Relaxed point defects in Zr3N6MgLi4 (Cm)

Each is one defect in a periodic cell, named by the atoms that it adds and removes. Nearby atoms may have rearranged, and its site needn't be the most stable one. Unless it was free, the lattice is the bulk crystal's, which may come from another functional.

One N vacancy (Li32Mg8N47Zr24), relaxed in r2SCAN:
111
Lattice="11.3925 0 0.1543 -28.4812 9.8836 -0.3858 -16.9412 0 10.6557" pbc="T T T"
Zr -28.518 9.878 -0.288
Zr -17.072 6.592 -0.17
Zr -19.917 8.226 -0.213
Zr -5.674 3.277 -0.05
Zr -14.279 4.938 -0.082
Zr -11.372 6.6 -0.106
Zr -14.222 8.226 -0.134
Zr -2.824 1.653 0.029
Zr -8.58 4.947 -0.023
Zr 2.858 1.651 0.083
Zr 0.016 3.29 0.054
Zr 5.655 0.002 0.2
N -20.855 6.649 0.912
N -23.703 8.175 0.883
N -15.16 6.649 0.997
N -18.009 8.173 0.954
N -6.615 1.709 1.106
N -9.466 3.232 1.063
N -3.764 3.238 1.145
N -12.427 4.942 1.063
N -6.735 4.943 1.131
N -0.919 1.709 1.184
N 1.809 0.002 1.256
N 7.508 0.004 1.335
Li -19.025 6.682 1.835
Li -21.86 8.127 1.805
Li -7.621 3.209 1.914
Li -13.323 6.686 1.912
Li -16.17 8.144 1.878
Li -4.782 1.784 2.037
Li 0.92 1.731 2.091
Li -1.93 3.197 2.073
Mg -17.765 4.958 2.971
Li -20.862 6.41 3.01
Li -23.728 8.409 2.957
Li -18.037 8.397 3.04
Li -6.623 1.359 3.136
Li -9.577 3.486 3.094
Mg -12.084 4.941 3.053
Li -15.194 6.412 3.072
Mg -3.557 0.013 3.172
Li -3.794 3.461 3.24
Mg 2.141 0.015 3.257
Li -0.936 1.482 3.269
N -27.419 8.259 3.83
N -24.567 6.562 3.866
N -21.718 8.273 3.908
N -13.161 3.322 4.022
N -18.874 6.556 3.957
N -24.624 9.882 4.005
N -10.308 1.623 4.077
N -4.632 1.634 4.148
N -16.063 4.933 4.125
N -10.359 4.947 4.196
N -1.826 0.004 4.306
Zr -31.248 8.25 5.073
Zr -25.543 8.185 5.122
Zr -22.713 6.617 5.176
Zr -28.467 9.865 5.164
Zr -16.881 3.296 5.342
Zr -11.279 3.276 5.329
Zr -14.167 4.953 5.347
Zr -17.008 6.591 5.262
Zr -19.953 5.024 5.357
Zr -5.659 0.008 5.465
Zr -8.507 1.528 5.501
Zr -2.727 1.648 5.458
N -32.285 9.882 6.241
N -26.467 6.648 6.283
N -29.319 8.182 6.252
N -23.626 8.174 6.319
N -23.741 4.948 6.351
N -18.049 4.924 6.413
N -20.774 6.654 6.383
N -12.236 1.708 6.479
N -6.547 1.72 6.531
N -15.088 3.231 6.451
N -9.365 3.233 6.499
N -9.5 0.006 6.568
Li -33.199 8.136 7.098
Li -18.932 3.208 7.243
Li -30.328 6.734 7.161
Li -24.641 6.699 7.213
Li -27.482 8.122 7.172
Li -16.087 1.713 7.347
Li -10.438 1.778 7.439
Li -13.235 3.201 7.364
Mg -31.952 9.864 8.238
Mg -23.41 4.952 8.348
Li -35.055 8.406 8.26
Mg -17.73 4.941 8.428
Li -26.5 6.417 8.372
Li -29.33 8.416 8.353
Li -20.77 3.464 8.459
Li -15.108 3.454 8.538
Li -20.801 6.435 8.475
Mg -9.195 0.002 8.572
Li -12.283 1.471 8.572
Li -6.583 1.5 8.649
N -38.736 8.264 9.121
N -30.187 6.567 9.237
N -33.035 8.26 9.199
N -41.629 9.88 9.218
N -24.491 3.321 9.304
N -24.494 6.564 9.311
N -15.944 1.614 9.425
N -18.794 3.323 9.387
N -27.392 4.943 9.399
N -10.257 1.626 9.509
N -21.686 4.941 9.478
N -7.455 0.002 9.676
